Relaxed point defects in ZnMg3O4 (P4/mmm)

Each is one defect in a periodic cell, named by the atoms that it adds and removes. Nearby atoms may have rearranged, and its site needn't be the most stable one. Unless it was free, the lattice is the bulk crystal's, which may come from another functional.

One Mg vacancy (Mg77O104Zn26, charge -2), relaxed in r2SCAN:
207
Lattice="8.959 -5.9726 -8.4397 5.9726 8.959 -8.4397 8.959 -5.9726 8.4397" pbc="T T T"
Mg 13.423 1.477 -14.764
Mg 16.425 1.58 -14.76
O 14.826 2.879 -14.745
Mg 14.93 0.014 -12.663
Mg 17.92 0.014 -12.664
O 16.426 1.494 -12.657
Mg 11.959 2.984 -12.664
Mg 11.945 0 -12.647
O 13.425 1.481 -12.642
O 11.953 -2.978 -10.589
O 11.94 -0.002 -10.567
O 14.935 0 -10.578
O 17.916 -0.002 -10.574
Mg 13.44 1.493 -10.556
Mg 16.424 1.505 -10.559
O 11.942 2.989 -10.574
O 14.919 2.976 -10.553
O 8.957 5.971 -10.572
Mg 10.451 -1.516 -10.527
Mg 13.427 -1.504 -10.534
Mg 16.422 -1.492 -10.546
Mg 19.417 -1.492 -10.541
Mg 10.454 1.487 -10.541
Mg 10.453 4.483 -10.548
O 10.453 -4.48 -8.595
O 13.445 -4.48 -8.433
O 16.426 -4.477 -8.438
Zn 14.91 -2.984 -8.422
Zn 17.917 -2.986 -8.434
Zn 20.924 -2.988 -8.42
O 10.451 -1.488 -8.433
O 13.455 -1.477 -8.448
O 16.43 -1.491 -8.438
O 19.408 -1.495 -8.438
Zn 8.961 -0.02 -8.419
Zn 11.944 -0.025 -8.421
Zn 14.928 -0.003 -8.445
Zn 17.923 0.002 -8.44
O 7.466 1.498 -8.438
O 10.45 1.496 -8.438
O 13.432 1.494 -8.436
O 16.422 1.489 -8.435
Zn 8.958 2.985 -8.434
Zn 11.941 2.983 -8.44
Zn 14.924 2.981 -8.444
O 7.468 4.477 -8.438
O 10.451 4.474 -8.438
Zn 8.958 5.994 -8.421
O 7.467 7.46 -8.433
Zn 9.022 -5.912 -8.328
Zn 9.018 -3.047 -8.329
Zn 11.886 -3.048 -8.328
O 12.053 -6.08 -6.304
O 14.957 -5.975 -6.299
O 17.923 -5.968 -6.298
Mg 7.554 -4.48 -6.322
Mg 13.352 -4.479 -6.321
Mg 16.41 -4.477 -6.326
Mg 19.408 -4.477 -6.327
O 14.957 -2.98 -6.299
O 17.918 -2.986 -6.297
O 20.88 -2.992 -6.299
O 8.852 -2.88 -6.306
O 12.053 -2.879 -6.305
Mg 10.452 -1.581 -6.322
Mg 7.449 -1.477 -6.325
Mg 13.455 -1.476 -6.324
Mg 16.429 -1.495 -6.327
Mg 19.426 -1.494 -6.327
O 5.965 0.005 -6.297
O 8.954 0.025 -6.299
O 11.948 0.025 -6.3
O 14.937 0.008 -6.297
O 17.914 -0.003 -6.298
Mg 7.468 1.497 -6.326
Mg 10.451 1.479 -6.326
Mg 13.432 1.496 -6.327
Mg 16.424 1.491 -6.328
O 5.976 2.982 -6.298
O 8.959 2.986 -6.297
O 11.942 2.991 -6.298
Mg 7.468 4.494 -6.326
Mg 10.45 4.476 -6.326
O 5.971 5.948 -6.299
O 8.965 5.948 -6.299
Mg 9.008 -5.924 -4.274
Mg 11.897 -5.924 -4.274
Mg 9.007 -3.034 -4.274
Mg 11.897 -3.034 -4.274
O 13.452 -7.479 -4.203
O 16.427 -7.465 -4.219
O 19.414 -7.463 -4.221
Mg 14.918 -5.975 -4.224
Mg 17.916 -5.974 -4.211
O 7.467 -4.48 -4.218
O 13.438 -4.478 -4.218
O 16.425 -4.478 -4.214
O 19.406 -4.482 -4.214
Mg 5.987 -2.984 -4.224
Mg 14.918 -2.984 -4.225
Mg 17.918 -2.986 -4.215
O 4.478 -1.493 -4.219
O 7.453 -1.479 -4.203
O 10.452 -1.493 -4.217
O 13.452 -1.48 -4.202
O 16.431 -1.49 -4.214
O 19.411 -1.493 -4.214
Mg 5.972 0 -4.207
Mg 8.957 -0.013 -4.224
Mg 11.948 -0.013 -4.224
Mg 14.932 0.001 -4.207
Mg 17.921 0.003 -4.212
O 4.481 1.491 -4.221
O 7.463 1.499 -4.213
O 10.452 1.493 -4.213
O 13.439 1.495 -4.219
O 16.423 1.492 -4.221
Mg 5.971 2.989 -4.211
Mg 8.959 2.987 -4.215
Mg 11.947 2.984 -4.211
Mg 14.927 2.985 -4.214
O 4.48 4.478 -4.219
O 7.467 4.48 -4.213
O 10.455 4.474 -4.213
O 10.452 -4.479 -4.071
O 14.933 -8.964 -2.127
O 17.91 -8.951 -2.149
Mg 13.438 -7.463 -2.116
Mg 16.436 -7.476 -2.093
O 11.956 -5.984 -2.113
O 14.933 -5.969 -2.138
O 17.92 -5.97 -2.131
Mg 7.477 -4.479 -2.12
Mg 10.452 -4.479 -2.09
Mg 13.427 -4.479 -2.119
Mg 16.424 -4.483 -2.108
O 5.972 -2.99 -2.138
O 8.948 -2.974 -2.114
O 11.957 -2.975 -2.113
O 14.935 -2.989 -2.134
O 17.918 -2.986 -2.134
Mg 4.469 -1.482 -2.094
Mg 7.467 -1.495 -2.116
Mg 10.453 -1.503 -2.119
Mg 13.437 -1.494 -2.116
Mg 16.424 -1.487 -2.102
O 2.995 -0.008 -2.149
O 5.972 0.005 -2.127
O 8.962 0.004 -2.134
O 11.943 0.001 -2.138
O 14.938 0.002 -2.128
Mg 4.457 1.494 -2.087
Mg 7.46 1.492 -2.102
Mg 10.456 1.493 -2.107
Mg 13.451 1.504 -2.094
Mg 16.426 1.516 -2.088
O 5.975 2.985 -2.132
O 8.959 2.987 -2.133
O 11.943 2.988 -2.131
O 14.924 2.979 -2.149
O 16.419 -10.454 0.006
Zn 14.955 -8.962 0.018
O 13.438 -7.47 0.004
O 16.41 -7.448 -0.009
Zn 11.95 -5.977 -0.004
Zn 14.935 -5.975 -0.007
O 7.461 -4.478 0.004
O 10.452 -4.479 0.012
O 13.443 -4.481 0.004
Zn 5.971 -2.988 -0.007
Zn 8.957 -2.98 -0.004
Zn 11.948 -2.981 -0.005
Zn 14.934 -2.984 -0.001
O 4.496 -1.512 -0.009
O 7.469 -1.489 0.004
O 10.455 -1.485 0.004
O 13.444 -1.496 0.004
Zn 5.951 -0.002 0.019
Zn 8.953 0.005 -0.001
Zn 11.954 0.004 -0.007
Zn 14.934 0.021 0.019
O 10.447 1.493 0.002
O 13.423 1.478 -0.009
Zn 2.927 0.057 0.114
O 14.907 -8.957 2.14
Mg 13.436 -7.472 2.112
O 8.957 -5.972 2.137
O 11.945 -5.974 2.138
Mg 7.463 -4.478 2.111
Mg 10.452 -4.479 2.11
Mg 13.441 -4.48 2.111
O 5.981 -2.992 2.143
O 8.96 -2.984 2.138
O 11.948 -2.986 2.137
Mg 4.497 -1.51 2.115
Mg 7.469 -1.487 2.112
Mg 10.454 -1.489 2.111
Mg 13.445 -1.496 2.112
O 11.941 -0.007 2.142
Mg 11.947 -5.977 4.226
O 7.464 -4.477 4.219
O 10.452 -4.479 4.207
Mg 5.974 -2.986 4.233
Mg 8.958 -2.981 4.226
Mg 11.95 -2.984 4.226
Mg 10.452 -4.479 6.302
Mg 7.488 -4.481 6.352
